Relaxed crystal structures

Ta5W4Sb3 (P42/mmc), relaxed in r2SCAN+rVV10:
{"group": "P4_2/mmc", "cell": {"a": 5.17, "c": 15.551}, "sites": [["Sb", "2c", 0, 0.5, 0], ["Sb", "4i", 0, 0.5, 0.3329], ["Ta", "2e", 0, 0, 0.25], ["Ta", "4g", 0, 0, 0.0843], ["Ta", "4k", 0.2502, 0.5, 0.5], ["W", "8p", 0.5, 0.251, 0.3324]]}

W3Sb (Pm-3n), relaxed in r2SCAN+rVV10:
{"group": "Pm-3n", "cell": {"a": 5.099}, "sites": [["Sb", "2a", 0, 0, 0], ["W", "6c", 0.25, 0, 0.5]]}

Ta9IrSb2 (P42/mmc), relaxed in r2SCAN+rVV10:
{"group": "P4_2/mmc", "cell": {"a": 5.216, "c": 15.679}, "sites": [["Ir", "2c", 0, 0.5, 0], ["Sb", "4i", 0, 0.5, 0.3314], ["Ta", "2e", 0, 0, 0.25], ["Ta", "4g", 0, 0, 0.0797], ["Ta", "4k", 0.2546, 0.5, 0.5], ["Ta", "8p", 0.5, 0.2484, 0.3364]]}

Ta9IrSb2 (P-3c1), relaxed in r2SCAN+rVV10:
{"group": "P-3c1", "cell": {"a": 7.399, "c": 8.99}, "sites": [["Ir", "2b", 0, 0, 0], ["Sb", "4d", "1/3", "2/3", 0.6648], ["Ta", "6f", 0.7537, 0, 0.25], ["Ta", "12g", 0.6698, 0.0797, 0.587]]}

Ta9RhSb2 (P-3c1), relaxed in r2SCAN+rVV10:
{"group": "P-3c1", "cell": {"a": 7.403, "c": 8.984}, "sites": [["Rh", "2b", 0, 0, 0], ["Sb", "4d", "1/3", "2/3", 0.6645], ["Ta", "6f", 0.753, 0, 0.25], ["Ta", "12g", 0.6694, 0.0802, 0.5877]]}

Ta9IrSb2 (P-3), relaxed in r2SCAN+rVV10:
{"group": "P-3", "cell": {"a": 7.375, "c": 9.045}, "sites": [["Sb", "1a", 0, 0, 0], ["Sb", "1b", 0, 0, 0.5], ["Ir", "2d", "1/3", "2/3", 0.6682], ["Sb", "2d", "1/3", "2/3", 0.1648], ["Ta", "6g", 1.0008, 0.7473, 0.2526], ["Ta", "6g", 0.6627, 0.0846, 0.58], ["Ta", "6g", 0.3329, 0.4185, 0.9149]]}

Ta4OsSb4 (I4/m), relaxed in r2SCAN+rVV10:
{"group": "I4/m", "cell": {"a": 9.909, "c": 3.9}, "sites": [["Os", "2a", 0, 0, 0], ["Ta", "8h", 0.3272, 0.3905, 0], ["Sb", "8h", 0.0602, 0.2897, 0]]}

Ta18Pt2AlSb3 (P-3), relaxed in r2SCAN+rVV10:
{"group": "P-3", "cell": {"a": 7.355, "c": 9.056}, "sites": [["Al", "1a", 0, 0, 0], ["Sb", "1b", 0, 0, 0.5], ["Pt", "2d", "1/3", "2/3", 0.6713], ["Sb", "2d", "1/3", "2/3", 0.1626], ["Ta", "6g", 1.0041, 0.7553, 0.248], ["Ta", "6g", 0.6607, 0.0872, 0.5838], ["Ta", "6g", 0.3291, 0.4103, 0.9176]]}

Ta9IrSb2 (P-4m2), relaxed in r2SCAN+rVV10:
{"group": "P-4m2", "cell": {"a": 5.209, "c": 15.668}, "sites": [["Ir", "2g", 0, 0.5, 0.0801], ["Sb", "2g", 0, 0.5, 0.4151], ["Sb", "2g", 0, 0.5, 0.7512], ["Ta", "1a", 0, 0, 0], ["Ta", "1d", 0, 0, 0.5], ["Ta", "2e", 0, 0, 0.1601], ["Ta", "2e", 0, 0, 0.3305], ["Ta", "4k", 0.2482, 0.5, 0.2461], ["Ta", "4k", 0.2482, 0.5, 0.584], ["Ta", "4k", 0.2533, 0.5, 0.9203]]}

Ta9IrSb2 (I4/mmm), relaxed in r2SCAN+rVV10:
{"group": "I4/mmm", "cell": {"a": 4.499, "c": 21.051}, "sites": [["Ir", "2a", 0, 0, 0], ["Sb", "4e", 0, 0, 0.3377], ["Ta", "2b", 0, 0, 0.5], ["Ta", "4e", 0, 0, 0.1611], ["Ta", "4d", 0, 0.5, 0.25], ["Ta", "8g", 0, 0.5, 0.0761]]}

Ta3W2Sb (Pmm2), relaxed in r2SCAN+rVV10:
{"group": "Pmm2", "cell": {"a": 5.18, "b": 5.176, "c": 15.578}, "sites": [["W", "1b", 0, 0.5, 0.08], ["W", "1c", 0.5, 0, 0.9191], ["Sb", "1b", 0, 0.5, 0.414], ["Sb", "1c", 0.5, 0, 0.5839], ["Sb", "1b", 0, 0.5, 0.7525], ["Sb", "1c", 0.5, 0, 0.2455], ["W", "1a", 0, 0, 0.0013], ["W", "1a", 0, 0, 0.1576], ["Ta", "1a", 0, 0, 0.3276], ["Ta", "1a", 0, 0, 0.4989], ["Ta", "1a", 0, 0, 0.6692], ["Ta", "1a", 0, 0, 0.8415], ["Ta", "2f", 0.2464, 0.5, 0.2427], ["Ta", "2f", 0.2484, 0.5, 0.5833], ["W", "2f", 0.2512, 0.5, 0.9224], ["Ta", "2h", 0.5, 0.2456, 0.7561], ["Ta", "2h", 0.5, 0.2481, 0.4137], ["W", "2h", 0.5, 0.2522, 0.0776]]}

Ta7W2ReSb2 (P-4m2), relaxed in r2SCAN+rVV10:
{"group": "P-4m2", "cell": {"a": 5.179, "c": 15.6}, "sites": [["Re", "2g", 0, 0.5, 0.081], ["Sb", "2g", 0, 0.5, 0.4147], ["Sb", "2g", 0, 0.5, 0.7538], ["Ta", "1a", 0, 0, 0], ["Ta", "1d", 0, 0, 0.5], ["Ta", "2e", 0, 0, 0.1592], ["Ta", "2e", 0, 0, 0.3294], ["Ta", "4k", 0.2463, 0.5, 0.2432], ["Ta", "4k", 0.248, 0.5, 0.5846], ["W", "4k", 0.2524, 0.5, 0.924]]}

Ta8WOsSb2 (P-4m2), relaxed in r2SCAN+rVV10:
{"group": "P-4m2", "cell": {"a": 5.193, "c": 15.589}, "sites": [["Os", "2g", 0, 0.5, 0.0807], ["Sb", "2g", 0, 0.5, 0.4149], ["Sb", "2g", 0, 0.5, 0.7524], ["Ta", "1a", 0, 0, 0], ["Ta", "1d", 0, 0, 0.5], ["W", "2e", 0, 0, 0.1601], ["Ta", "2e", 0, 0, 0.3285], ["Ta", "4k", 0.2473, 0.5, 0.2446], ["Ta", "4k", 0.2479, 0.5, 0.5849], ["Ta", "4k", 0.2535, 0.5, 0.9209]]}

Ta8WOsSb2 (Pmm2), relaxed in r2SCAN+rVV10:
{"group": "Pmm2", "cell": {"a": 5.186, "b": 5.193, "c": 15.626}, "sites": [["Os", "1b", 0, 0.5, 0.0807], ["Os", "1c", 0.5, 0, 0.9185], ["Sb", "1b", 0, 0.5, 0.4157], ["Sb", "1c", 0.5, 0, 0.5864], ["Sb", "1b", 0, 0.5, 0.7534], ["Sb", "1c", 0.5, 0, 0.248], ["Ta", "1a", 0, 0, -0.0001], ["Ta", "1a", 0, 0, 0.1597], ["Ta", "1a", 0, 0, 0.3306], ["Ta", "1a", 0, 0, 0.5007], ["Ta", "1a", 0, 0, 0.6712], ["Ta", "1a", 0, 0, 0.8411], ["Ta", "2f", 0.246, 0.5, 0.2451], ["Ta", "2f", 0.2479, 0.5, 0.5855], ["W", "2f", 0.2531, 0.5, 0.9219], ["Ta", "2h", 0.5, 0.2476, 0.7568], ["Ta", "2h", 0.5, 0.2477, 0.4167], ["Ta", "2h", 0.5, 0.2536, 0.0765]]}

Ta8WOsSb2 (P4mm), relaxed in r2SCAN+rVV10:
{"group": "P4mm", "cell": {"a": 3.315, "c": 20.325}, "sites": [["Sb", "1a", 0, 0, 0], ["Ta", "1b", 0.5, 0.5, 0.0799], ["Ta", "1a", 0, 0, 0.1555], ["Ta", "1b", 0.5, 0.5, 0.2357], ["Os", "1a", 0, 0, 0.3112], ["Ta", "1b", 0.5, 0.5, 0.3874], ["Ta", "1a", 0, 0, 0.4678], ["Ta", "1b", 0.5, 0.5, 0.5478], ["W", "1a", 0, 0, 0.6252], ["Ta", "1b", 0.5, 0.5, 0.7015], ["Ta", "1a", 0, 0, 0.779], ["Sb", "1b", 0.5, 0.5, 0.8573]]}
